Relaxed crystal structures

Sr3Fe3O8 (Cm), relaxed in r2SCAN:
{"group": "Cm", "cell": {"a": 9.571, "b": 5.476, "c": 6.665, "beta": 89.68}, "sites": [["Sr", "2a", 0, 0, 0.5], ["Sr", "2a", 0.3326, 0, 0.1763], ["Sr", "2a", 0.6705, 0, 0.8427], ["Fe", "2a", -0.0006, 0, -0.0055], ["Fe", "2a", 0.6773, 0, 0.3273], ["Fe", "2a", 0.3244, 0, 0.6904], ["O", "2a", 0.8288, 0, 0.1437], ["O", "2a", 0.1822, 0, 0.877], ["O", "4b", 0.5686, 0.2338, 0.2076], ["O", "4b", 0.4409, 0.2423, 0.8073], ["O", "4b", 0.7493, 0.2445, 0.5042]]}

SrFe2O6 (P-31m), relaxed in r2SCAN:
{"group": "P-31m", "cell": {"a": 4.883, "c": 5.347}, "sites": [["Sr", "1a", 0, 0, 0], ["Fe", "2d", "1/3", "2/3", 0.5], ["O", "6k", 0.3864, 0, 0.3078]]}

FeO2 (P2/c), relaxed in r2SCAN:
{"group": "P2/c", "cell": {"a": 4.362, "b": 5.364, "c": 4.754, "beta": 91.87}, "sites": [["Fe", "2f", 0.5, 0.6652, 0.25], ["Fe", "2e", 0, 0.1566, 0.25], ["O", "4g", 0.2242, 0.1079, 0.9322], ["O", "4g", 0.2572, 0.3759, 0.4076]]}

Fe5O8 (C2/m), relaxed in r2SCAN:
{"group": "I2/m", "cell": {"a": 5.781, "b": 5.771, "c": 8.368, "beta": 91.17}, "sites": [["Fe", "2a", 0, 0, 0], ["Fe", "4f", 0.25, 0.25, 0.75], ["Fe", "4i", 0.2676, 0, 0.3819], ["O", "8j", 0.7771, 0.2333, 0.0114], ["O", "4i", 0.9958, 0, 0.2549], ["O", "4i", 0.5219, 0, 0.2572]]}

Fe7O12 (Im-3), relaxed in r2SCAN:
{"group": "Im-3", "cell": {"a": 7.316}, "sites": [["Fe", "6b", 0, 0.5, 0.5], ["Fe", "8c", 0.25, 0.25, 0.25], ["O", "24g", 0, 0.3241, 0.1757]]}

CuFe2O4 (R3m), relaxed in r2SCAN:
{"group": "R3m", "cell": {"a": 5.907, "c": 14.497}, "sites": [["Cu", "3a", 0, 0, 0], ["Cu", "3a", 0, 0, 0.3754], ["Fe", "3a", 0, 0, 0.6213], ["Fe", "9b", 0.1685, 0.8315, 0.8306], ["O", "3a", 0, 0, 0.2387], ["O", "3a", 0, 0, 0.7518], ["O", "9b", 0.1543, 0.8457, 0.0852], ["O", "9b", 0.1741, 0.8259, 0.5754]]}
